Relaxed point defects in ZnCdSn2O6 (R3)

Each is one defect in a periodic cell, named by the atoms that it adds and removes. Nearby atoms may have rearranged, and its site needn't be the most stable one. Unless it was free, the lattice is the bulk crystal's, which may come from another functional.

Cd in place of one O atom (Cd7O35Sn12Zn6, charge +3, atomic moments summing to 0.7 μB), loosely relaxed in r2SCAN:
60
Lattice="-2.7001 7.7945 -4.6953 -5.4002 6.2356 4.6953 5.4002 6.2356 4.6953" pbc="T T T"
Sn -2.64 11.094 -1.903
O -1.77 6.018 -1.236
O -1.74 9.438 -1.216
O 0.92 10.741 -1.215
O -4.511 10.757 -1.235
Zn -2.665 7.715 -0.62
Zn -5.331 12.524 -0.64
Zn 0.052 12.454 -0.543
Sn -2.718 4.672 0.064
Sn 0.009 9.352 0.053
Sn -2.69 14.088 0.094
Cd -0.321 2.51 0.213
O 2.102 6.334 1.021
O -3.311 6.372 1.018
O -1.191 8.014 1.003
O 1.764 8.98 1.016
O -0.598 11.017 1.049
O -3.867 12.653 1.006
O -6.372 13.656 1.004
O 1.544 12.655 1.051
O -0.952 13.724 1.107
O 1.51 3.335 1.241
O -3.808 9.073 1.188
O -5.99 10.862 1.179
O -1.051 4.335 1.26
Cd -0.015 6.252 1.51
Cd 0.04 15.571 1.531
Cd -2.677 10.918 1.616
Cd 2.655 10.876 1.571
Cd -5.438 15.554 1.591
Sn 2.649 7.746 2.439
Sn -2.663 7.766 2.438
Sn -5.404 12.472 2.439
Sn -2.721 17.089 2.419
Zn -5.347 9.424 2.539
Sn -0.022 12.453 2.465
O -1.624 6.332 3.434
O 3.742 6.299 3.434
O -4.49 7.572 3.431
O -4.695 14.104 3.424
O 0.824 14.119 3.375
O -1.699 15.595 3.408
O 0.86 4.908 3.529
O 0.893 7.664 3.455
O -1.99 9.402 3.467
O 3.475 9.365 3.483
O -4.406 10.976 3.467
O 1.034 11.004 3.457
O -1.779 12.301 3.508
Zn -0.026 9.368 4.079
Zn -2.774 13.982 4.054
Sn -0.034 15.549 4.577
Sn -2.669 20.028 4.609
Sn -2.747 10.86 4.762
O -0.654 7.907 5.747
O 1.557 9.513 5.723
O -0.989 10.546 5.746
O -1.04 14.325 5.906
Cd -0.034 12.418 6.113
O 0.842 10.853 8.104

Cd in place of one Sn atom (Cd7O36Sn11Zn6, charge -2), loosely relaxed in r2SCAN:
60
Lattice="-2.7001 7.7945 -4.6953 -5.4002 6.2356 4.6953 5.4002 6.2356 4.6953" pbc="T T T"
Sn -2.699 10.905 -2.275
O -1.763 6.062 -1.321
O -1.651 9.451 -1.306
O -4.521 10.765 -1.333
Zn -0.004 3.136 -0.627
Zn 0.001 12.447 -0.626
Zn -5.415 12.455 -0.634
Zn -2.696 7.79 -0.444
Sn 0.013 9.359 -0.023
Sn -2.697 13.979 0.034
Sn 2.666 14.036 0.027
O -3.265 6.282 0.925
O -1.094 8.036 0.934
O -3.711 9.043 0.921
O -0.946 4.31 0.972
O 2.03 6.354 1.033
O 1.756 9.04 0.995
O -5.986 11.03 0.997
O -0.581 11.043 0.995
O 1.541 12.677 1.014
O -6.344 13.698 0.99
O -0.97 13.712 1.041
O -0.609 1.635 1.099
O -3.775 12.622 1.109
Cd 2.711 10.92 1.503
Cd -5.409 15.585 1.499
Cd -0.016 15.595 1.508
Cd -0.115 6.246 1.567
Cd -2.675 10.788 1.588
Sn 2.68 7.775 2.403
Sn -5.374 12.468 2.411
Sn -0.011 12.464 2.424
Sn -2.708 17.184 2.39
Cd -2.691 7.803 2.605
O 0.794 4.7 3.433
O 0.917 7.618 3.435
O 3.436 9.402 3.4
O -4.37 11.014 3.448
O 1.04 10.973 3.355
O -4.609 14.129 3.357
O 0.735 14.086 3.397
O -1.682 15.715 3.398
O -4.468 16.99 3.417
O -1.561 6.138 3.463
O 3.651 6.322 3.464
O -4.707 7.633 3.451
O -1.839 9.626 3.48
O -1.771 12.387 3.468
Zn 0.018 9.335 4.041
Zn -2.701 14.065 4.054
Sn 2.702 10.894 4.655
Sn -2.678 10.963 4.746
Sn -0.011 15.596 4.665
O -0.595 7.914 5.697
O -3.833 9.571 5.715
O 1.526 9.556 5.67
O -1.187 14.253 5.688
O -0.961 10.706 5.823
Cd 0.098 12.578 6.257
O 0.745 10.971 8.141

Cd in place of one Sn atom (Cd7O36Sn11Zn6, charge -1, atomic moments summing to 0.9 μB), loosely relaxed in r2SCAN:
60
Lattice="-2.7001 7.7945 -4.6953 -5.4002 6.2356 4.6953 5.4002 6.2356 4.6953" pbc="T T T"
Sn -2.699 10.905 -2.271
O -1.771 6.073 -1.307
O -1.661 9.437 -1.292
O -4.515 10.758 -1.322
Zn -0.006 3.139 -0.615
Zn -5.415 12.45 -0.627
Zn -0.001 12.453 -0.619
Zn -2.696 7.794 -0.472
Sn 0.02 9.37 -0.02
Sn -2.693 13.99 0.038
Sn 2.671 14.024 0.032
O -3.271 6.312 0.909
O -1.114 8.024 0.932
O -3.693 9.041 0.919
O -0.951 4.317 0.981
O 2.039 6.354 1.033
O 1.75 9.035 0.999
O -5.985 11.03 1.002
O -0.585 11.037 0.999
O 1.54 12.671 1.016
O -6.343 13.698 0.99
O -0.963 13.713 1.04
O -0.604 1.641 1.082
O -3.786 12.64 1.102
Cd 2.711 10.914 1.503
Cd -5.405 15.582 1.509
Cd -0.014 15.597 1.511
Cd -0.091 6.236 1.566
Cd -2.682 10.818 1.588
Sn 2.683 7.775 2.405
Sn -5.38 12.468 2.413
Sn -0.01 12.464 2.427
Sn -2.708 17.178 2.393
Cd -2.693 7.805 2.588
O 0.788 4.706 3.436
O -4.686 7.639 3.446
O 0.912 7.62 3.429
O 3.445 9.403 3.398
O -4.371 11.009 3.444
O 1.041 10.977 3.368
O -4.623 14.125 3.373
O 0.753 14.088 3.403
O -1.682 15.708 3.398
O -4.477 16.996 3.41
O -1.573 6.148 3.452
O 3.669 6.321 3.459
O -1.841 9.609 3.467
O -1.776 12.374 3.46
Zn 0.024 9.335 4.049
Zn -2.703 14.059 4.056
Sn 2.705 10.886 4.654
Sn -2.686 10.959 4.747
Sn -0.018 15.596 4.67
O -0.596 7.918 5.692
O -3.837 9.564 5.716
O 1.532 9.564 5.678
O -1.181 14.25 5.69
O -0.962 10.69 5.806
Cd 0.076 12.56 6.258
O 0.751 10.979 8.128

Zn in place of one O atom (Cd6O35Sn12Zn7, charge +2), loosely relaxed in r2SCAN:
60
Lattice="-2.7001 7.7945 -4.6953 -5.4002 6.2356 4.6953 5.4002 6.2356 4.6953" pbc="T T T"
Sn -2.68 11.043 -1.973
O -1.777 6.006 -1.234
O -1.74 9.435 -1.207
O 0.909 10.716 -1.239
O -4.533 10.808 -1.207
Zn -2.667 7.706 -0.605
Zn 0.052 12.433 -0.571
Zn -5.412 12.566 -0.623
Sn 2.64 13.979 0.039
Sn 0.001 9.348 0.057
Sn -2.676 14.079 0.1
Zn -0.256 2.598 0.205
O -3.308 6.342 1.042
O 2.089 6.329 1.006
O -1.197 8.002 1.009
O 1.751 8.985 1.047
O 1.514 12.628 1.045
O -3.868 12.675 1.024
O -6.383 13.656 1.023
O 1.455 3.291 1.141
O -0.609 11.012 1.051
O -0.936 13.762 1.112
O -0.992 4.295 1.165
O -3.811 9.066 1.167
O -5.989 10.848 1.198
Cd 0.279 15.557 1.38
Cd -0.024 6.236 1.529
Cd 2.664 10.891 1.53
Cd -2.696 10.919 1.582
Cd -5.431 15.562 1.582
Sn 2.662 7.736 2.44
Sn -2.682 7.773 2.448
Sn -5.408 12.478 2.44
Sn -2.688 17.109 2.437
Sn -0.021 12.454 2.462
Zn -5.36 9.407 2.56
O -1.63 6.335 3.437
O 3.722 6.251 3.37
O -1.975 9.412 3.448
O -4.386 10.988 3.437
O -4.698 14.099 3.444
O 0.83 14.108 3.387
O 0.83 4.847 3.527
O -4.496 7.688 3.476
O 0.899 7.652 3.453
O 1.048 10.98 3.456
O -1.776 12.302 3.5
O -1.736 15.615 3.462
O 3.549 9.295 3.555
Zn -0.024 9.356 4.097
Zn -2.774 13.981 4.062
Sn -0.036 15.552 4.557
Sn -2.747 10.855 4.746
Sn 2.692 10.877 4.758
O -0.982 10.534 5.73
O -0.64 7.913 5.75
O 1.602 9.484 5.768
O -1.041 14.314 5.891
Cd -0.03 12.405 6.205
O 0.746 10.949 8.165

Zn in place of one O atom (Cd6O35Sn12Zn7, charge +4), loosely relaxed in r2SCAN:
60
Lattice="-2.7001 7.7945 -4.6953 -5.4002 6.2356 4.6953 5.4002 6.2356 4.6953" pbc="T T T"
Zn -2.649 7.665 -2.33
Sn -2.654 11.067 -2.185
O -1.814 9.375 -1.37
O -4.469 10.663 -1.374
O 0.902 10.786 -1.262
O -1.769 6.156 -1.246
Zn -5.278 12.397 -0.686
Zn -0.029 12.484 -0.654
Zn -2.751 7.869 -0.069
Sn 0.009 9.368 -0.001
O -0.596 11.076 0.947
O 1.433 3.261 1.006
O -0.97 4.257 0.996
O 2.054 6.353 1.028
O 1.735 9.026 0.991
O -6.003 11.115 0.966
O -3.854 12.681 0.969
O -0.903 13.745 1.009
O -3.267 6.326 1.136
O -1.169 8.122 1.121
O 1.683 12.828 1.075
O -6.558 13.817 1.071
O -3.769 9.058 1.176
Cd -0.07 6.278 1.497
Cd 2.689 10.869 1.489
Cd -5.377 15.619 1.485
Cd -2.685 10.915 1.599
Cd -0.061 15.636 1.58
Sn 2.666 7.798 2.406
Sn -5.347 12.489 2.395
Sn -0.054 12.476 2.391
Sn -2.721 17.107 2.38
Sn -2.735 7.817 2.606
O 0.776 4.849 3.427
O 3.675 6.338 3.448
O 0.887 7.655 3.404
O 3.453 9.435 3.406
O -4.352 11.056 3.424
O 1.016 11.076 3.422
O -4.682 14.147 3.376
O 0.864 14.108 3.386
O -1.652 15.669 3.406
O -1.688 6.323 3.47
O -4.564 7.727 3.543
O -1.97 9.456 3.497
O -1.768 12.334 3.477
Zn 0.003 9.365 4.027
Zn -5.421 9.495 3.957
Zn -2.729 14.044 4.064
Sn 0.021 6.284 4.724
Sn 2.681 10.906 4.698
Sn -0.041 15.62 4.733
Sn -2.743 10.923 4.764
O 1.512 9.549 5.63
O -0.602 7.904 5.717
O -1.159 14.256 5.721
O -1.019 10.587 5.776
Cd -0.023 12.458 5.779
O 0.926 10.864 7.993
Sn 0.05 12.293 9.007

Zn in place of one O atom (Cd6O35Sn12Zn7, charge +3, atomic moments summing to 0.7 μB), loosely relaxed in r2SCAN:
60
Lattice="-2.7001 7.7945 -4.6953 -5.4002 6.2356 4.6953 5.4002 6.2356 4.6953" pbc="T T T"
Sn -2.662 11.036 -1.947
O -4.537 10.778 -1.258
O -1.788 5.98 -1.226
O -1.744 9.414 -1.211
O 0.917 10.716 -1.219
Zn -2.665 7.693 -0.594
Zn 0.052 12.437 -0.567
Zn -5.385 12.529 -0.612
Zn 0.006 3.053 0.004
Sn 0.001 9.34 0.065
Sn -2.687 14.067 0.126
O 2.088 6.326 1.021
O -1.209 8.005 1.023
O -0.602 11.018 1.048
O -3.876 12.636 1.048
O 1.529 12.673 1.035
O -6.395 13.646 1.038
O -3.307 6.342 1.066
O 1.752 8.986 1.057
O -0.934 13.772 1.117
O 1.523 3.326 1.231
O -0.999 4.282 1.206
O -3.829 9.044 1.171
O -6.003 10.846 1.162
Cd 0.252 15.586 1.306
Cd 2.64 10.904 1.531
Cd -0.027 6.25 1.574
Cd -2.687 10.885 1.589
Cd -5.434 15.532 1.598
Sn 2.647 7.738 2.45
Zn -5.439 9.328 2.415
Sn -2.699 17.094 2.435
Sn -2.688 7.768 2.471
Sn -5.421 12.442 2.456
Sn -0.023 12.463 2.45
O 3.732 6.29 3.418
O 0.846 14.105 3.362
O -1.754 15.597 3.45
O -1.646 6.329 3.465
O 0.887 7.638 3.461
O -1.986 9.419 3.452
O -4.46 10.903 3.518
O 1.033 10.991 3.459
O -1.791 12.301 3.491
O -4.715 14.069 3.456
O 0.821 4.848 3.555
O -4.512 7.73 3.587
O 3.543 9.264 3.604
Zn -0.023 9.346 4.087
Zn -2.795 13.978 4.059
Sn -0.041 15.538 4.498
Sn -2.706 20.17 4.667
Sn -2.71 10.877 4.757
Sn 2.675 10.874 4.767
O -0.654 7.91 5.749
O -0.974 10.532 5.741
O 1.581 9.483 5.753
O -1.054 14.292 5.865
Cd -0.03 12.397 6.138
O 0.784 10.939 8.121

Zn in place of one Sn atom (Cd6O36Sn11Zn7, charge -1, atomic moments summing to 0.9 μB), relaxed in r2SCAN:
60
Lattice="-2.7001 7.7945 -4.6953 -5.4002 6.2356 4.6953 5.4002 6.2356 4.6953" pbc="T T T"
Sn -2.702 7.797 -4.692
Sn -2.701 10.91 -2.282
O -1.779 6.09 -1.287
O -1.694 9.429 -1.274
O -4.507 10.765 -1.305
O 0.905 10.762 -1.29
Zn -5.388 12.496 -0.656
Zn -0.011 12.471 -0.627
Zn -2.692 7.795 -0.415
Sn 0.002 9.363 -0.013
Sn -2.714 14.007 0.017
O -0.594 1.658 1.038
O 1.567 3.33 1.041
O -0.947 4.331 0.986
O -3.208 6.327 0.976
O 2.028 6.345 1.021
O -1.149 8.079 1.018
O -3.712 8.984 1
O 1.746 9.037 0.994
O -5.988 11.01 1.016
O -0.596 11.044 0.997
O 1.544 12.688 1.005
O -6.347 13.68 1.005
O -0.971 13.719 1.025
O -3.794 12.622 1.066
Cd 2.7 10.92 1.5
Cd -5.404 15.571 1.46
Cd -0.009 15.596 1.509
Cd -0.122 6.272 1.575
Cd -2.689 10.782 1.607
Sn 2.682 7.772 2.394
Sn -5.382 12.46 2.412
Sn -0.009 12.474 2.414
Sn -2.71 17.174 2.397
Zn -2.679 7.809 2.573
O 0.761 4.731 3.419
O 3.697 6.326 3.435
O -4.523 7.612 3.438
O 0.923 7.638 3.436
O 3.464 9.401 3.39
O -4.38 11.002 3.442
O 1.034 10.986 3.378
O -1.789 12.341 3.432
O -4.638 14.118 3.379
O 0.759 14.083 3.413
O -1.679 15.699 3.402
O -1.64 6.297 3.458
O -1.932 9.487 3.466
Zn -5.37 9.326 4.046
Zn -0.022 9.343 4.025
Zn -2.709 14.043 4.051
Sn -2.69 10.936 4.734
Sn 2.715 10.884 4.653
Sn -0.01 15.586 4.678
O -0.584 7.922 5.707
O 1.548 9.579 5.695
O -1.181 14.226 5.68
O -0.938 10.687 5.763
Cd 0.112 12.569 6.274
O 0.76 10.966 8.126

Sn in place of one O atom (Cd6O35Sn13Zn6, charge +2), loosely relaxed in r2SCAN:
60
Lattice="-2.7001 7.7945 -4.6953 -5.4002 6.2356 4.6953 5.4002 6.2356 4.6953" pbc="T T T"
Sn -2.709 7.773 -4.642
Sn -2.699 10.909 -2.27
O -1.695 9.44 -1.292
O -1.756 6.053 -1.237
O -4.411 10.847 -1.174
Zn -2.69 7.775 -0.665
Zn -5.517 12.431 -0.714
Zn 0.039 12.411 -0.578
Sn -2.66 4.657 0.03
Sn -5.371 9.356 -0.003
Sn -0.046 9.363 -0.017
O -0.58 11.042 0.925
O -1.123 13.87 0.911
O -0.543 1.663 1.029
O -0.93 4.349 1.036
O -3.329 6.338 0.965
O -1.198 8.03 1.025
O -5.982 11.008 1.009
O -6.316 13.627 0.951
O -3.708 9.029 1.081
O 1.669 8.979 1.101
O 1.515 12.683 1.065
O 2.174 6.163 1.179
Cd -0.013 6.27 1.204
O -3.672 12.786 1.152
O -3.272 15.473 1.176
Cd -2.66 10.84 1.412
Cd 2.697 10.879 1.457
Cd 0.094 15.632 1.502
Cd -5.453 15.519 1.553
Sn -2.743 7.77 2.384
Sn -5.448 12.411 2.394
Sn -2.455 13.998 2.472
Sn 2.729 7.822 2.623
Sn 0.065 12.347 2.598
O 0.842 4.718 3.341
O -1.775 6.253 3.346
O 0.83 7.709 3.315
O 1.257 10.852 3.31
O -1.522 15.877 3.317
O -4.488 7.597 3.434
O -1.92 9.389 3.413
O -4.271 11.042 3.413
O 0.82 14.22 3.381
O -4.446 16.955 3.371
O 3.704 6.308 3.505
O 3.565 9.407 3.488
O -4.845 14.03 3.476
Zn 0.039 9.444 3.929
Zn -5.339 9.304 4.076
Sn -0.051 6.219 4.332
Sn -2.721 10.764 4.744
Zn -2.875 13.868 4.696
O 1.528 9.53 5.647
O -0.901 10.591 5.58
O -3.865 9.47 5.691
O -1.184 14.285 5.779
Cd -0.02 12.51 6.251
Sn 0.001 9.432 7.048
O 0.695 11.029 8.072

Sn in place of one O atom (Cd6O35Sn13Zn6, charge +4), loosely relaxed in r2SCAN:
60
Lattice="-2.7001 7.7945 -4.6953 -5.4002 6.2356 4.6953 5.4002 6.2356 4.6953" pbc="T T T"
Sn -2.639 11.078 -1.791
O -1.788 6.009 -1.23
O -1.718 9.421 -1.205
O 0.909 10.724 -1.231
O -4.532 10.773 -1.248
Zn -2.667 7.715 -0.618
Zn -5.345 12.541 -0.626
Zn 0.069 12.451 -0.543
Sn 0.025 9.338 0.072
Sn -2.689 14.092 0.097
Sn -0.323 2.575 0.226
O 2.105 6.319 1.017
O -1.189 7.998 1.004
O 1.791 8.972 1.025
O -0.595 11.012 1.041
O -3.871 12.647 1.003
O 1.536 12.653 1.047
O -6.389 13.67 1.019
O -3.337 6.381 1.057
O -0.954 13.708 1.099
O 1.411 3.29 1.179
O -1.013 4.292 1.196
O -3.797 9.083 1.168
O -6 10.879 1.155
Cd -0.01 6.243 1.514
Cd 0.044 15.55 1.511
Cd -2.669 10.926 1.628
Cd 2.651 10.881 1.567
Cd -5.425 15.552 1.613
Sn 2.663 7.723 2.432
Sn -2.661 7.782 2.442
Sn -5.419 12.473 2.441
Sn -2.717 17.091 2.417
Zn -5.333 9.453 2.46
Sn -0.022 12.448 2.461
O -1.62 6.332 3.42
O 3.773 6.282 3.406
O -4.698 14.09 3.433
O 0.824 14.105 3.38
O -1.705 15.587 3.396
O 0.877 4.932 3.497
O -4.494 7.692 3.545
O 0.922 7.668 3.467
O -1.99 9.415 3.459
O -4.452 10.951 3.504
O 1.04 10.991 3.45
O -1.781 12.297 3.504
O 3.569 9.331 3.55
Zn -2.783 13.977 4.032
Zn -0.024 9.358 4.082
Sn -0.04 15.544 4.55
Sn -2.678 20.024 4.623
Sn -2.743 10.863 4.749
Sn 2.65 10.936 4.773
O -0.654 7.914 5.737
O 1.566 9.516 5.726
O -1.008 10.531 5.745
O -1.016 14.342 5.931
Cd -0.064 12.406 6.092
O 0.84 10.876 8.091

Sn in place of one O atom (Cd6O35Sn13Zn6, charge +6), loosely relaxed in r2SCAN:
60
Lattice="-2.7001 7.7945 -4.6953 -5.4002 6.2356 4.6953 5.4002 6.2356 4.6953" pbc="T T T"
Sn -2.617 11.041 -1.763
O -4.531 10.759 -1.335
O -1.773 5.94 -1.214
O -1.718 9.37 -1.233
O 0.914 10.727 -1.205
Zn -5.353 12.5 -0.652
Zn -2.637 7.673 -0.61
Zn 0.041 12.432 -0.507
Sn 0.054 3.218 -0.079
Sn 0.028 9.323 0.078
Sn -2.732 14.062 0.137
O -1.191 8.012 1.034
O -3.911 12.601 1.015
O -6.425 13.697 1.032
O 2.084 6.272 1.078
O -3.278 6.39 1.079
O 1.783 8.953 1.059
O -6.023 10.877 1.078
O -0.595 10.995 1.051
O 1.546 12.666 1.051
O -1.005 4.234 1.248
O -3.829 9.048 1.17
O -1.028 13.659 1.163
Cd -0.009 15.499 1.198
O 1.498 3.313 1.278
Cd 2.621 10.876 1.534
Cd -0.025 6.279 1.626
Cd -2.669 10.9 1.626
Cd -5.398 15.529 1.641
Zn -5.502 9.327 2.183
Sn 2.648 7.699 2.438
Sn -5.461 12.474 2.406
Sn -2.708 17.081 2.443
Sn -2.655 7.805 2.466
Sn -0.017 12.433 2.46
O 0.882 14.082 3.316
O -1.756 15.566 3.391
O 0.845 4.919 3.525
O -1.662 6.336 3.455
O 0.934 7.648 3.512
O -2.004 9.43 3.499
O -4.454 10.913 3.536
O 1.018 10.978 3.482
O -1.781 12.297 3.519
O -4.711 14.045 3.451
O 3.636 9.304 3.616
O 3.656 6.479 3.744
O -4.585 7.774 3.71
Zn -2.8 13.971 4.03
Zn -0.012 9.318 4.074
Sn -0.032 15.518 4.378
Sn -2.663 20.015 4.601
Sn -2.607 10.914 4.799
Sn 2.621 10.925 4.791
O -0.65 7.941 5.718
O 1.586 9.508 5.745
O -0.957 10.565 5.829
O -1.084 14.241 5.817
Cd 0.02 12.414 6.008
O 0.847 10.935 8.023

Sn in place of one O atom (Cd6O35Sn13Zn6, charge -2), loosely relaxed in r2SCAN:
60
Lattice="-2.7001 7.7945 -4.6953 -5.4002 6.2356 4.6953 5.4002 6.2356 4.6953" pbc="T T T"
Sn -2.756 10.874 -2.328
O -1.846 6.085 -1.262
O -4.45 10.764 -1.177
O -1.819 9.522 -1.137
O -2.018 12.355 -1.137
Zn -5.35 12.514 -0.732
Zn 0.001 12.467 -0.728
Zn -2.666 7.777 -0.625
Sn -0.025 9.371 -0.075
Sn -2.678 4.661 0.01
Sn -5.352 9.359 0.08
O -0.805 13.764 0.707
Cd -2.636 10.933 0.802
O -4.088 12.852 0.82
O -0.341 11.019 0.909
O -0.651 1.688 0.966
O -3.304 6.371 0.988
O -1.17 8.064 1.008
O 1.711 8.91 0.985
O 1.534 3.204 1.109
O -1.064 4.352 1.145
O -6.002 10.99 1.091
O 1.73 12.667 1.072
O -6.455 13.798 1.139
Cd -0.041 6.247 1.246
O -3.697 9.069 1.18
Cd -5.229 15.545 1.357
Cd 2.708 10.784 1.522
O 2.046 6.041 1.563
Cd -0.044 15.557 1.576
Sn -2.673 7.798 2.431
Sn -5.454 12.461 2.396
Sn 0.232 12.473 2.386
Sn -2.626 17.218 2.432
Sn 2.679 7.717 2.488
Sn -2.276 12.398 2.954
O -1.586 6.293 3.251
O -4.438 16.992 3.335
O 3.851 6.29 3.414
O -4.476 7.634 3.419
O 0.879 7.732 3.417
O 3.443 9.361 3.433
O 1.145 10.882 3.386
O -4.845 14.158 3.368
O 0.869 14.244 3.416
O -1.593 15.905 3.554
O -1.949 9.043 3.811
O -4.766 11.116 3.753
Zn -5.43 9.301 3.974
Zn -0.01 9.387 4.084
Zn -2.737 14.42 4.119
Sn 0.037 6.261 4.601
Sn -5.363 6.259 4.712
Sn -2.747 10.8 4.9
O -0.858 10.562 5.749
O 1.628 9.589 5.777
O -1.16 14.276 5.781
O -0.387 7.807 5.867
Cd -0.004 12.497 6.196
O 0.845 11.037 8.135

Sn in place of one O atom (Cd6O35Sn13Zn6, charge +3, atomic moments summing to 0.8 μB), loosely relaxed in r2SCAN:
60
Lattice="-2.7001 7.7945 -4.6953 -5.4002 6.2356 4.6953 5.4002 6.2356 4.6953" pbc="T T T"
Sn -2.705 10.89 -2.268
O -1.676 9.437 -1.27
O -1.753 6.068 -1.236
O -4.443 10.806 -1.207
Zn -5.505 12.425 -0.719
Zn 0.046 12.409 -0.661
Zn 0.021 3.079 -0.622
Zn -2.685 7.785 -0.64
Sn -2.681 4.682 0.033
Sn -5.387 9.341 -0.003
Sn -0.036 9.38 0.006
Sn -8.074 14.02 0.028
O -1.066 13.849 0.933
O -0.551 1.639 1.037
O 1.517 3.208 1.005
O -0.949 4.327 1.033
O -3.321 6.353 0.977
O -1.179 8.043 1.04
O -3.702 9.004 1.041
O -5.952 11.01 1.003
O -0.588 11.081 0.955
O 1.581 12.649 0.994
O -6.294 13.63 0.953
O 1.662 8.995 1.124
O 2.143 6.156 1.204
Cd -0.043 6.252 1.227
O -3.646 12.781 1.163
O -3.247 15.44 1.208
Cd -2.682 10.819 1.411
Cd 2.742 10.857 1.488
Cd 0.083 15.678 1.482
Cd -5.435 15.518 1.56
Sn -2.737 7.782 2.395
Sn -5.438 12.418 2.401
Sn 0.151 12.427 2.44
Sn -2.432 13.957 2.478
Sn 2.719 7.812 2.636
O 1.18 10.94 3.338
O -1.576 15.814 3.333
O 0.83 4.705 3.351
O -1.766 6.261 3.357
O -4.492 7.622 3.424
O 0.832 7.721 3.352
O -1.931 9.436 3.397
O -4.288 11.037 3.423
O 0.797 14.176 3.37
O -4.459 16.949 3.367
O 3.719 6.308 3.495
O 3.518 9.434 3.473
O -4.744 14.036 3.485
Zn 0.025 9.464 3.932
Sn -0.04 6.216 4.343
Zn -2.905 13.862 4.722
Sn -2.76 10.755 4.773
O 1.502 9.546 5.637
O -0.928 10.593 5.583
O -1.204 14.273 5.769
Cd -0.016 12.507 6.242
Sn -0.006 9.427 7.05
O 0.712 11.023 8.056

Sn in place of one O atom (Cd6O35Sn13Zn6, charge +5, atomic moments summing to 0.7 μB), loosely relaxed in r2SCAN:
60
Lattice="-2.7001 7.7945 -4.6953 -5.4002 6.2356 4.6953 5.4002 6.2356 4.6953" pbc="T T T"
Sn -2.643 11.04 -1.777
O -4.551 10.753 -1.302
O -1.803 5.977 -1.222
O -1.715 9.389 -1.212
O 0.917 10.713 -1.221
Zn -2.661 7.701 -0.6
Zn -5.362 12.513 -0.618
Zn 0.061 12.445 -0.544
Sn -0.077 2.998 0.023
Sn 0.027 9.328 0.079
Sn -2.703 14.075 0.133
O 2.102 6.308 1.03
O -1.185 8 1.024
O 1.791 8.968 1.036
O -0.587 11.011 1.036
O -3.893 12.615 1.044
O 1.538 12.676 1.04
O -6.409 13.68 1.041
O -3.328 6.387 1.074
O -3.792 9.064 1.135
O -6.014 10.887 1.106
O -0.951 13.722 1.105
O -1.023 4.302 1.242
O 1.498 3.333 1.267
Cd 0.107 15.559 1.372
Cd -0.003 6.265 1.599
Cd -2.658 10.902 1.611
Cd 2.629 10.889 1.555
Cd -5.41 15.528 1.64
Zn -5.388 9.394 2.273
Sn 2.655 7.726 2.441
Sn -5.457 12.453 2.442
Sn -0.026 12.45 2.449
Sn -2.708 17.086 2.43
Sn -2.647 7.781 2.456
O 0.853 14.102 3.33
O -1.736 15.561 3.379
O 0.844 4.902 3.538
O -1.645 6.327 3.462
O 3.754 6.332 3.471
O 0.913 7.645 3.47
O -2.003 9.43 3.465
O 1.017 10.989 3.456
O -1.811 12.293 3.476
O -4.717 14.041 3.457
O -4.507 7.725 3.613
O 3.563 9.316 3.585
O -4.55 10.809 3.595
Zn -2.803 13.973 4.031
Zn -0.017 9.333 4.08
Sn -0.051 15.52 4.455
Sn -2.674 20.058 4.627
Sn -2.663 10.893 4.771
Sn 2.613 10.933 4.785
O -0.659 7.927 5.729
O 1.571 9.5 5.731
O -0.964 10.542 5.764
O -1.038 14.309 5.875
Cd -0.04 12.411 6.127
O 0.831 10.91 8.077

Sn in place of one Cd atom (Cd5O36Sn13Zn6, charge +2), loosely relaxed in r2SCAN:
60
Lattice="-2.7001 7.7945 -4.6953 -5.4002 6.2356 4.6953 5.4002 6.2356 4.6953" pbc="T T T"
Sn -2.728 10.918 -2.283
O -1.567 9.439 -1.352
O -1.77 6.081 -1.278
O -4.488 10.747 -1.284
Zn -0.057 3.092 -0.681
Zn -2.712 7.765 -0.607
Zn -5.362 12.455 -0.647
Zn -0.025 12.49 -0.609
Sn 0.005 0.02 0.003
Sn -5.403 9.365 0.011
Sn -2.733 14.029 0.008
Sn -0.005 9.356 0.147
O -0.574 1.684 1.012
O -0.915 4.323 0.972
O -3.283 6.328 1.027
O 2.093 6.327 1.008
O -1.172 7.985 1.01
O -3.638 9.037 0.99
O 1.753 9.009 1.021
O -5.998 11.074 0.997
O -0.592 11.065 1.003
O -3.871 12.684 1.032
O 1.555 12.691 0.996
O -0.999 13.722 1.022
O -6.294 13.92 1.097
Cd -0.016 6.22 1.544
Cd 2.697 10.913 1.546
Cd 0.012 15.58 1.509
Cd -2.703 10.924 1.55
Sn -5.392 15.584 1.847
Sn -2.717 7.796 2.428
Sn 2.685 7.768 2.434
Sn -5.387 12.425 2.44
Sn 0 12.504 2.424
Sn -2.66 17.19 2.435
O -4.682 14.179 3.348
O -4.532 16.91 3.348
O 0.744 4.732 3.408
O -1.679 6.318 3.415
O 3.726 6.311 3.416
O -4.508 7.647 3.404
O -1.924 9.426 3.406
O 3.421 9.419 3.41
O 1.039 11.029 3.406
O -1.789 12.316 3.427
O 0.763 14.12 3.415
O -1.68 15.7 3.417
O 0.879 7.649 3.456
O -4.371 10.968 3.475
Zn 0.014 9.399 4.032
Zn -2.666 14.039 4.089
Sn -2.675 10.894 4.709
Sn 2.698 10.905 4.705
O 1.518 9.532 5.686
O -0.938 10.581 5.725
O -1.163 14.264 5.716
O -0.805 7.86 5.794
O -3.684 9.4 5.794
Cd -0.005 12.494 6.192
O 0.791 10.995 8.171
